Relaxed structures: MgTaCu4

In MgTaCu4, a fraction x of the Mg atoms was replaced by Cd. Every composition used one cell of 24 atoms with 4 of these sites, and the atoms and the lattice relaxed.

Mg3CdTa4Cu16 (P-43m), relaxed in PBEsol (VASP):
{"group": "P-43m", "cell": {"a": 6.857}, "sites": [["Cd", "1a", 0, 0, 0], ["Cu", "4e", 0.3755, 0.3755, 0.6245], ["Cu", "12i", 0.1259, 0.1259, 0.6228], ["Mg", "3c", 0, 0.5, 0.5], ["Ta", "4e", 0.2516, 0.2516, 0.2516]]}

MgCdTa2Cu8 (P-4m2), relaxed in r2SCAN (VASP):
{"group": "P-4m2", "cell": {"a": 4.872, "c": 6.888}, "sites": [["Cd", "1a", 0, 0, 0], ["Cu", "4j", 0, 0.2511, 0.3774], ["Cu", "4k", 0.2522, 0.5, 0.1268], ["Mg", "1c", 0.5, 0.5, 0.5], ["Ta", "2g", 0, 0.5, 0.746]]}

MgCdTa2Cu8 (P-4m2), relaxed in PBEsol (VASP):
{"group": "P-4m2", "cell": {"a": 4.851, "c": 6.859}, "sites": [["Cd", "1a", 0, 0, 0], ["Cu", "4j", 0, 0.2512, 0.3775], ["Cu", "4k", 0.2523, 0.5, 0.1269], ["Mg", "1c", 0.5, 0.5, 0.5], ["Ta", "2g", 0, 0.5, 0.7466]]}

MgCd3Ta4Cu16 (P-43m), relaxed in PBEsol (VASP):
{"group": "P-43m", "cell": {"a": 6.864}, "sites": [["Cd", "3c", 0, 0.5, 0.5], ["Cu", "4e", 0.3752, 0.3752, 0.6248], ["Cu", "12i", 0.1236, 0.1236, 0.6266], ["Mg", "1a", 0, 0, 0], ["Ta", "4e", 0.2482, 0.2482, 0.2482]]}

CdTaCu4 (F-43m), relaxed in r2SCAN (VASP):
{"group": "F-43m", "cell": {"a": 6.902}, "sites": [["Cd", "4a", 0, 0, 0], ["Cu", "16e", 0.1246, 0.1246, 0.6246], ["Ta", "4c", 0.25, 0.25, 0.25]]}

CdTaCu4 (F-43m), relaxed in PBEsol (VASP):
{"group": "F-43m", "cell": {"a": 6.868}, "sites": [["Cd", "4a", 0, 0, 0], ["Cu", "16e", 0.1246, 0.1246, 0.6246], ["Ta", "4c", 0.25, 0.25, 0.25]]}
